Relaxed structures: Ta3W2Mo3

Films of Ta3W2Mo3 with (100) faces were cut to different thicknesses. Each has the bulk's composition, and bare surfaces. Indices refer to the conventional cell of the ordered crystal (Immm). The in-plane lattice was held at the bulk's, and all atoms relaxed.

The (100) surface of Ta3W2Mo3 (Immm), 4.8 Å film, relaxed in r2SCAN:
24
Lattice="18.1792 0 0 0 4.5212 0 0 0 16.1822" pbc="T T F"
Ta 6.971 0 6.633
Ta 11.208 0 6.633
Mo 0 2.261 6.615
Ta 9.09 2.261 6.605
Mo 2.678 0 6.659
Mo 15.502 0 6.659
W 4.324 2.261 6.778
W 13.855 2.261 6.778
Ta 0 0 8.091
W 4.716 0 8.091
Mo 9.09 0 8.091
W 13.463 0 8.091
Ta 2.081 2.261 8.091
Mo 6.856 2.261 8.091
Mo 11.323 2.261 8.091
Ta 16.098 2.261 8.091
W 4.324 2.261 9.404
W 13.855 2.261 9.404
Mo 2.678 0 9.524
Ta 6.971 0 9.549
Ta 11.208 0 9.549
Mo 15.502 0 9.524
Mo 0 2.261 9.567
Ta 9.09 2.261 9.577

The (100) surface of Ta3W2Mo3 (Immm), 4.8 Å film, relaxed in PBEsol:
24
Lattice="18.0718 0 0 0 4.4941 0 0 0 16.1822" pbc="T T F"
Mo 2.648 0 6.63
Ta 6.902 0 6.64
Ta 11.17 0 6.64
Mo 15.424 0 6.63
Mo 0 2.247 6.63
Ta 9.036 2.247 6.618
W 4.282 2.247 6.733
W 13.79 2.247 6.733
Ta 0 0 8.091
W 4.655 0 8.091
Mo 9.036 0 8.091
W 13.417 0 8.091
Ta 2.093 2.247 8.091
Mo 6.795 2.247 8.091
Mo 11.277 2.247 8.091
Ta 15.979 2.247 8.091
W 4.282 2.247 9.449
W 13.79 2.247 9.449
Ta 6.902 0 9.543
Ta 11.17 0 9.543
Mo 2.648 0 9.552
Mo 15.424 0 9.552
Mo 0 2.247 9.553
Ta 9.036 2.247 9.564

The (100) surface of Ta3W2Mo3 (Immm), 6.4 Å film, relaxed in r2SCAN (doubtful: the cells may differ in a second way, such as a distortion that only some of them made, so their differences needn't come from the stated change):
32
Lattice="18.1792 0 0 0 4.5212 0 0 0 17.7733" pbc="T T F"
Mo 2.517 0 6.543
Mo 15.662 0 6.543
Mo 0 2.261 6.542
Ta 6.677 0 6.619
Ta 11.503 0 6.619
W 4.878 2.261 6.657
Ta 9.09 2.261 6.734
W 13.302 2.261 6.657
Ta 0 0 7.905
Ta 2.209 2.261 7.942
Ta 15.97 2.261 7.942
W 4.469 0 8.06
Mo 9.09 0 8.105
W 13.71 0 8.06
Mo 6.84 2.261 8.135
Mo 11.34 2.261 8.135
Mo 2.25 0 9.639
Mo 15.929 0 9.639
Mo 0 2.261 9.668
W 4.621 2.261 9.713
W 13.559 2.261 9.713
Ta 6.881 0 9.831
Ta 11.298 0 9.831
Ta 9.09 2.261 9.868
Ta 0 0 11.039
W 4.212 0 11.116
W 13.967 0 11.116
Mo 9.09 0 11.231
Ta 2.413 2.261 11.155
Mo 6.572 2.261 11.23
Mo 11.607 2.261 11.23
Ta 15.766 2.261 11.155

The (100) surface of Ta3W2Mo3 (Immm), 6.4 Å film, relaxed in PBEsol (doubtful: the cells may differ in a second way, such as a distortion that only some of them made, so their differences needn't come from the stated change):
32
Lattice="18.0718 0 0 0 4.4941 0 0 0 17.7733" pbc="T T F"
Mo 2.497 0 6.567
Ta 6.633 0 6.611
Ta 11.439 0 6.611
Mo 15.574 0 6.567
Mo 0 2.247 6.576
W 4.825 2.247 6.657
Ta 9.036 2.247 6.727
W 13.247 2.247 6.657
Ta 0 0 7.931
Ta 2.2 2.247 7.964
Ta 15.872 2.247 7.964
W 4.443 0 8.07
Mo 9.036 0 8.098
W 13.629 0 8.07
Mo 6.8 2.247 8.13
Mo 11.271 2.247 8.13
Mo 2.236 0 9.644
Mo 15.836 0 9.644
Mo 0 2.247 9.676
W 4.593 2.247 9.703
W 13.479 2.247 9.703
Ta 6.836 0 9.809
Ta 11.236 0 9.809
Ta 9.036 2.247 9.842
Ta 0 0 11.046
W 4.211 0 11.116
W 13.861 0 11.116
Mo 9.036 0 11.197
Ta 2.403 2.247 11.162
Mo 6.539 2.247 11.206
Mo 11.533 2.247 11.206
Ta 15.669 2.247 11.162

The (100) surface of Ta3W2Mo3 (Immm), 8.0 Å film, relaxed in r2SCAN:
40
Lattice="18.1792 0 0 0 4.5212 0 0 0 19.3644" pbc="T T F"
Mo 2.714 0 6.522
Mo 15.465 0 6.522
Ta 6.713 0 6.603
Ta 11.467 0 6.603
Mo 0 2.261 6.589
W 4.364 2.261 6.615
W 13.816 2.261 6.615
Ta 9.09 2.261 6.655
Ta 0 0 8.02
Mo 9.09 0 8.01
Mo 6.785 2.261 8.029
Mo 11.394 2.261 8.029
W 4.546 0 8.133
W 13.633 0 8.133
Ta 2.211 2.261 8.078
Ta 15.968 2.261 8.078
Mo 2.337 0 9.682
Ta 6.87 0 9.682
Ta 11.309 0 9.682
Mo 15.842 0 9.682
Mo 0 2.261 9.682
W 4.602 2.261 9.682
Ta 9.09 2.261 9.682
W 13.577 2.261 9.682
W 4.546 0 11.232
W 13.633 0 11.232
Ta 0 0 11.344
Ta 2.211 2.261 11.286
Mo 6.785 2.261 11.335
Mo 11.394 2.261 11.335
Ta 15.968 2.261 11.286
Mo 9.09 0 11.354
W 4.364 2.261 12.75
Ta 9.09 2.261 12.71
W 13.816 2.261 12.75
Mo 2.714 0 12.842
Ta 6.713 0 12.761
Ta 11.467 0 12.761
Mo 15.465 0 12.842
Mo 0 2.261 12.775

The (100) surface of Ta3W2Mo3 (Immm), 8.0 Å film, relaxed in PBEsol:
40
Lattice="18.0718 0 0 0 4.4941 0 0 0 19.3644" pbc="T T F"
Mo 2.676 0 6.554
Ta 6.684 0 6.61
Ta 11.387 0 6.61
Mo 15.396 0 6.554
Mo 0 2.247 6.614
W 4.347 2.247 6.635
W 13.725 2.247 6.635
Ta 9.036 2.247 6.662
Ta 0 0 8.028
Mo 9.036 0 8.022
Mo 6.75 2.247 8.038
Mo 11.322 2.247 8.038
W 4.527 0 8.138
W 13.545 0 8.138
Ta 2.196 2.247 8.086
Ta 15.876 2.247 8.086
Mo 2.326 0 9.682
Ta 6.83 0 9.682
Ta 11.242 0 9.682
Mo 15.746 0 9.682
Mo 0 2.247 9.682
W 4.572 2.247 9.682
Ta 9.036 2.247 9.682
W 13.5 2.247 9.682
W 4.527 0 11.227
W 13.545 0 11.227
Ta 0 0 11.336
Mo 9.036 0 11.342
Ta 2.196 2.247 11.278
Mo 6.75 2.247 11.326
Mo 11.322 2.247 11.326
Ta 15.876 2.247 11.278
W 4.347 2.247 12.73
Ta 9.036 2.247 12.703
W 13.725 2.247 12.73
Mo 2.676 0 12.811
Ta 6.684 0 12.754
Ta 11.387 0 12.754
Mo 15.396 0 12.811
Mo 0 2.247 12.75
